Relaxed surfaces of Ca3Mg2Ba2 (I4/mmm)

Miller indices refer to the conventional cell with roughly a = 4.2 Å, c = 33.4 Å. A slab's termination, or an adsorbate's site, needn't be the most stable one. Unless it was free, the lattice is the bulk crystal's, which may come from another functional.

A (001) slab (2 Ba, 3 Ca and 2 Mg atoms, net moment 0.4 μB), relaxed in r2SCAN+rVV10:
7
Lattice="4.2094 0 0 0 4.2094 0 0 0 28.6771" pbc="T T F"
Ba 0 0 7.912
Mg 2.105 2.105 10.181
Ca 0 0 11.896
Ca 2.105 2.105 14.339
Ca 0 0 16.781
Mg 2.105 2.105 18.496
Ba 0 0 20.765

A (110) slab (8 Ba, 12 Ca and 8 Mg atoms, net moment 1.3 μB), relaxed in r2SCAN+rVV10:
28
Lattice="5.9529 0 0 -2.9765 16.5617 0 0 0 24.7294" pbc="T T F"
Ba 2.976 6.406 7.677
Ba 0 10.156 7.677
Ca 2.976 2.325 7.991
Ca 0 14.237 7.991
Ca 0 0 8.097
Mg 0 4.009 8.072
Mg 2.976 12.553 8.072
Mg 2.976 4.242 10.715
Mg 0 12.32 10.715
Ba 0 6.53 10.825
Ba 2.976 10.032 10.825
Ca 2.976 0 10.911
Ca 0 2.515 10.99
Ca 2.976 14.047 10.99
Ca 2.976 2.515 13.739
Ca 0 14.047 13.739
Ca 0 0 13.819
Ba 2.976 6.53 13.905
Ba 0 10.032 13.905
Mg 0 4.242 14.014
Mg 2.976 12.32 14.014
Ca 2.976 0 16.632
Ca 0 2.325 16.738
Mg 2.976 4.009 16.657
Mg 0 12.553 16.657
Ca 2.976 14.237 16.738
Ba 0 6.406 17.052
Ba 2.976 10.156 17.052

A (107) slab (8 Ba, 12 Ca and 8 Mg atoms, net moment 0.6 μB), relaxed in r2SCAN+rVV10:
28
Lattice="4.2094 0 0 -2.1047 22.1663 0 0 0 26.1116" pbc="T T F"
Ba 0 17.277 7.917
Ca 0 4.632 7.955
Mg 2.105 14.168 8.201
Ca 2.105 8.047 8.267
Ca 0 11.382 8.397
Ba 2.105 21.485 8.78
Mg 2.105 2.321 9.269
Ca 2.105 5.376 11.038
Mg 2.105 11.307 11.056
Ba 0 14.447 11.098
Ca 0 8.632 11.46
Ca 0 2.235 11.881
Ba 2.105 18.541 11.855
Mg 0 21.711 11.868
Ca 0 5.727 14.23
Mg 2.105 8.417 14.244
Ba 0 11.587 14.256
Ca 2.105 21.496 14.652
Ba 2.105 15.682 15.014
Ca 2.105 2.586 15.074
Mg 0 18.821 15.056
Mg 2.105 5.641 16.843
Ba 0 8.643 17.331
Ca 2.105 18.747 17.715
Ca 0 22.082 17.845
Mg 0 15.96 17.911
Ca 0 3.33 18.157
Ba 2.105 12.852 18.194

A (107) slab (12 Ba, 18 Ca and 12 Mg atoms), relaxed in r2SCAN+rVV10:
42
Lattice="4.2094 0 0 -2.1047 22.1663 0 0 0 32.4018" pbc="T T F"
Ba 0 17.277 7.907
Ca 0 4.754 8.222
Mg 2.105 14.203 8.226
Ca 2.105 8.058 8.376
Ca 0 11.409 8.438
Ba 2.105 21.448 8.597
Mg 2.105 2.281 9.153
Mg 2.105 11.277 11.072
Ba 0 14.431 11.144
Ca 2.105 5.364 11.359
Ca 0 8.613 11.493
Ca 0 2.185 11.694
Mg 0 21.68 11.664
Ba 2.105 18.515 11.817
Mg 2.105 8.448 14.19
Ba 0 11.613 14.206
Ca 2.105 21.514 14.412
Ca 0 5.783 14.605
Ca 2.105 2.61 14.817
Ba 2.105 15.766 15.099
Mg 0 18.903 15.066
Mg 2.105 5.629 17.335
Ba 0 8.767 17.303
Ca 0 21.923 17.585
Ca 2.105 18.75 17.797
Ca 0 3.019 17.99
Ba 2.105 12.92 18.196
Mg 0 16.085 18.211
Ba 0 6.018 20.585
Ca 0 0.182 20.708
Mg 2.105 2.853 20.738
Ca 2.105 15.92 20.909
Ca 0 19.169 21.043
Ba 2.105 10.102 21.258
Mg 0 13.256 21.329
Mg 2.105 0.085 23.249
Ba 0 3.085 23.805
Ca 2.105 13.124 23.964
Ca 0 16.475 24.026
Mg 0 10.33 24.176
Ca 2.105 19.779 24.18
Ba 2.105 7.256 24.495

A (112) slab (8 Ba, 12 Ca and 8 Mg atoms, net moment 0.6 μB), relaxed in r2SCAN+rVV10:
28
Lattice="5.9529 0 0 0 16.8271 0 0 0 26.8664" pbc="T T F"
Ba 0 10.183 7.61
Mg 2.976 12.402 8.464
Ca 0 14.088 8.675
Ca 2.976 16.323 9.285
Ca 0 1.787 9.554
Ba 0 5.881 9.934
Mg 2.976 3.426 10.015
Ba 2.976 9.411 10.696
Mg 0 11.692 10.978
Ca 2.976 13.307 11.62
Ca 0 15.794 11.998
Ca 2.976 1.407 12.588
Mg 0 3.167 12.58
Ba 2.976 5.367 13.234
Ba 0 8.827 13.632
Mg 2.976 11.028 14.286
Ca 0 12.787 14.278
Ca 2.976 15.228 14.868
Ca 0 0.888 15.246
Mg 2.976 2.502 15.888
Ba 0 4.784 16.17
Ba 2.976 8.314 16.932
Mg 0 10.769 16.851
Ca 2.976 12.408 17.312
Ca 0 14.698 17.582
Ca 2.976 0.106 18.191
Mg 0 1.793 18.402
Ba 2.976 4.012 19.257

A (103) slab (6 Ba, 9 Ca and 6 Mg atoms, net moment 2.2 μB), relaxed in r2SCAN+rVV10:
21
Lattice="4.2094 0 0 -2.1047 17.7245 0 0 0 26.5859" pbc="T T F"
Mg 2.105 9.601 8.172
Ca 0 16.213 8.505
Ba 0 6.577 9.039
Ca 2.105 13.025 9.244
Ba 2.105 2.314 9.645
Ca 0 10.164 10.707
Mg 2.105 17.203 11.008
Mg 2.105 7.809 11.962
Ca 0 14.713 12.066
Ba 0 4.818 12.866
Ca 2.105 11.726 13.293
Ba 2.105 0.911 13.72
Ca 0 8.739 14.52
Mg 2.105 15.644 14.624
Mg 2.105 6.25 15.578
Ca 0 13.289 15.878
Ba 0 3.415 16.94
Ca 2.105 10.428 17.342
Ba 0 16.876 17.547
Ca 0 7.24 18.081
Mg 2.105 13.852 18.414

A (1 0 15) slab (12 Ba, 18 Ca and 12 Mg atoms, net moment 2.6 μB), relaxed in r2SCAN+rVV10 with the first 24 atoms held:
42
Lattice="4.2094 0 0 -2.1047 35.6507 0 0 0 31.1142" pbc="T T F"
Mg 2.105 18.916 12.342
Ca 2.105 9.558 12.624
Mg 2.105 0.199 12.906
Ca 0 2.84 13.411
Ba 0 21.868 13.437
Ca 0 12.548 13.793
Ba 2.105 29.171 13.766
Mg 2.105 15.189 14.297
Ca 2.105 5.83 14.579
Mg 0 32.122 14.862
Ba 0 18.14 15.392
Ca 2.105 34.763 15.366
Ca 0 8.82 15.748
Ba 2.105 25.443 15.722
Mg 2.105 11.461 16.253
Ca 2.105 2.102 16.535
Mg 0 28.394 16.817
Ba 0 14.413 17.348
Ca 2.105 31.036 17.322
Ca 0 5.092 17.704
Ba 2.105 21.716 17.677
Mg 2.105 7.734 18.208
Ca 0 34.026 18.49
Mg 0 24.667 18.773
Ba 0 4.724 7.964
Mg 2.105 7.464 9.183
Ca 0 10.08 9.47
Ba 0 0.994 9.886
Ca 2.105 13.134 10.686
Mg 2.105 3.909 10.907
Ca 0 6.52 11.546
Ca 0 16.224 11.823
Ba 2.105 32.927 11.871
Ba 0 10.656 19.244
Ca 2.105 27.359 19.291
Ca 0 1.413 19.569
Mg 2.105 4.024 20.207
Ca 0 30.449 20.428
Ba 0 6.939 21.229
Ca 2.105 33.504 21.644
Mg 2.105 0.468 21.931
Ba 0 3.209 23.15

A (1 0 11) slab (10 Ba, 15 Ca and 10 Mg atoms, net moment 2.3 μB), relaxed in r2SCAN+rVV10 with the first 13 atoms held:
35
Lattice="4.2094 0 0 -2.1047 28.4655 0 0 0 28.7223" pbc="T T F"
Ca 0 14.47 12.659
Mg 2.105 17.155 12.796
Ba 2.105 27.508 12.798
Mg 2.105 2.116 13.477
Ba 0 20.229 13.475
Ca 0 4.802 13.614
Ca 2.105 7.924 14.361
Ca 0 11.046 15.108
Mg 2.105 13.732 15.245
Ba 2.105 24.085 15.247
Ba 0 16.806 15.924
Mg 0 27.158 15.927
Ca 0 1.378 16.063
Ba 0 5.895 7.926
Ca 0 11.422 8.623
Mg 2.105 8.793 8.765
Ca 2.105 14.636 9.509
Ca 0 17.871 10.211
Ba 0 2.433 10.365
Mg 2.105 20.655 10.569
Mg 2.105 5.46 10.961
Ba 0 23.742 11.053
Ca 0 8.142 11.243
Ca 2.105 11.326 11.815
Ca 2.105 4.522 16.907
Ca 0 7.707 17.48
Ba 2.105 20.572 17.669
Mg 2.105 10.388 17.761
Mg 0 23.659 18.153
Ba 0 13.415 18.358
Ca 2.105 26.443 18.512
Ca 2.105 1.212 19.214
Mg 2.105 7.055 19.957
Ca 0 4.426 20.099
Ba 0 9.954 20.796

A (109) slab (8 Ba, 12 Ca and 8 Mg atoms, net moment 1.9 μB), relaxed in r2SCAN+rVV10 with the first 14 atoms held:
28
Lattice="4.2094 0 0 -2.1047 25.1614 0 0 0 25.4942" pbc="T T F"
Ba 0 3.494 10.671
Ca 0 9.306 10.922
Mg 2.105 6.62 11.048
Ca 2.105 12.486 11.362
Mg 2.105 18.352 11.676
Ca 0 15.666 11.801
Ba 0 21.477 12.053
Ba 0 0.325 13.441
Ca 0 6.137 13.693
Mg 2.105 3.451 13.818
Ca 2.105 9.317 14.132
Mg 2.105 15.183 14.447
Ca 0 12.497 14.572
Ba 0 18.308 14.824
Ba 0 6.62 7.966
Ca 0 12.271 8.184
Mg 2.105 9.609 8.392
Ca 2.105 15.571 8.663
Ca 0 18.836 9.039
Mg 2.105 21.64 9.121
Ba 0 24.755 9.299
Ba 2.105 22.209 16.196
Mg 2.105 0.163 16.373
Ca 0 2.967 16.455
Ca 2.105 6.231 16.832
Mg 2.105 12.194 17.102
Ca 0 9.531 17.31
Ba 0 15.183 17.528

A (113) slab (16 Ba, 24 Ca and 16 Mg atoms, net moment 1.9 μB), relaxed in r2SCAN+rVV10:
56
Lattice="5.9529 0 0 2.9765 34.306 0 0 0 29.2103" pbc="T T F"
Ba 5.953 10.12 7.623
Mg 2.976 12.214 8.623
Ca 5.953 13.888 8.985
Ba 5.953 26.802 9.058
Ca 2.976 16.056 9.792
Mg 2.976 28.935 10.108
Ca 5.953 18.291 10.271
Ca 5.953 30.593 10.474
Ba 2.976 9.081 10.623
Mg 2.976 19.869 10.881
Ba 5.953 22.313 11.024
Mg 5.953 11.305 11.099
Ca 2.976 32.776 11.269
Ca 2.976 0.724 11.783
Ca 2.976 12.856 11.85
Ba 2.976 25.765 12.07
Mg 5.953 2.314 12.376
Ca 5.953 15.268 12.457
Ba 2.976 4.74 12.628
Mg 5.953 28.001 12.554
Ca 2.976 17.633 13.271
Ca 2.976 29.554 13.333
Mg 5.953 19.376 13.421
Ba 5.953 8.186 13.458
Ca 5.953 31.984 13.935
Mg 2.976 10.324 14.263
Ba 2.976 21.509 14.26
Ca 5.953 12.067 14.47
Ca 5.953 0.05 14.741
Mg 2.976 1.793 14.947
Ba 5.953 24.914 14.951
Ca 2.976 14.439 15.275
Ba 5.953 3.931 15.752
Mg 2.976 27.048 15.789
Ca 5.953 16.869 15.877
Ca 5.953 28.79 15.939
Ba 2.976 7.377 16.582
Mg 2.976 18.422 16.656
Mg 5.953 9.803 16.835
Ca 2.976 31.155 16.753
Ba 5.953 20.658 17.14
Ca 2.976 11.393 17.427
Ca 5.953 33.567 17.361
Ca 5.953 13.647 17.941
Mg 5.953 0.812 18.112
Ba 2.976 24.11 18.186
Mg 5.953 26.554 18.33
Ba 2.976 3.036 18.588
Ca 2.976 15.83 18.736
Ca 2.976 28.132 18.939
Mg 5.953 17.488 19.102
Ca 5.953 30.367 19.418
Ba 2.976 19.621 20.153
Ca 2.976 32.536 20.226
Mg 5.953 34.209 20.588
Ba 5.953 1.997 21.587

A (105) slab (6 Ba, 9 Ca and 6 Mg atoms, net moment 1.1 μB), relaxed in r2SCAN+rVV10 with the first 7 atoms held:
21
Lattice="4.2094 0 0 -2.1047 19.6223 0 0 0 25.5797" pbc="T T F"
Mg 2.105 2.619 11.453
Ba 0 14.898 11.774
Ba 2.105 19.137 11.974
Mg 2.105 11.793 12.295
Ca 0 9.252 13.174
Ca 2.105 6.077 13.65
Ca 0 2.903 14.127
Mg 2.105 5.143 8.21
Ba 0 17.358 8.28
Ba 0 1.95 8.39
Mg 2.105 14.286 8.884
Ca 0 11.576 9.65
Ca 2.105 8.268 10.068
Ca 0 5.149 10.777
Mg 2.105 0.307 14.979
Ba 0 12.599 15.316
Ba 2.105 16.814 15.499
Mg 2.105 9.533 15.679
Ca 0 7.059 16.63
Ca 2.105 3.828 17.14
Ca 0 0.646 17.567

A (101) slab (6 Ba, 9 Ca and 6 Mg atoms, net moment 0.1 μB), relaxed in r2SCAN+rVV10 with the first 7 atoms held:
21
Lattice="4.2094 0 0 -2.1047 16.6949 0 0 0 27.5677" pbc="T T F"
Mg 2.105 11.569 12.076
Ca 2.105 15.634 12.592
Mg 0 3.004 13.109
Ba 0 8.981 13.869
Ca 0 12.964 14.375
Ca 2.105 1.078 14.986
Ba 2.105 5.061 15.492
Mg 2.105 12.567 8.013
Ca 2.105 16.201 8.434
Mg 0 3.158 8.923
Ba 0 9.723 9.538
Ca 0 13.614 10.356
Ca 2.105 1.51 10.929
Ba 2.105 5.554 11.181
Mg 2.105 11.09 16.34
Ca 2.105 15.119 16.618
Mg 0 2.353 17.34
Ba 0 8.462 18.121
Ca 0 12.677 18.567
Ca 2.105 0.284 19.128
Ba 2.105 4.431 19.58
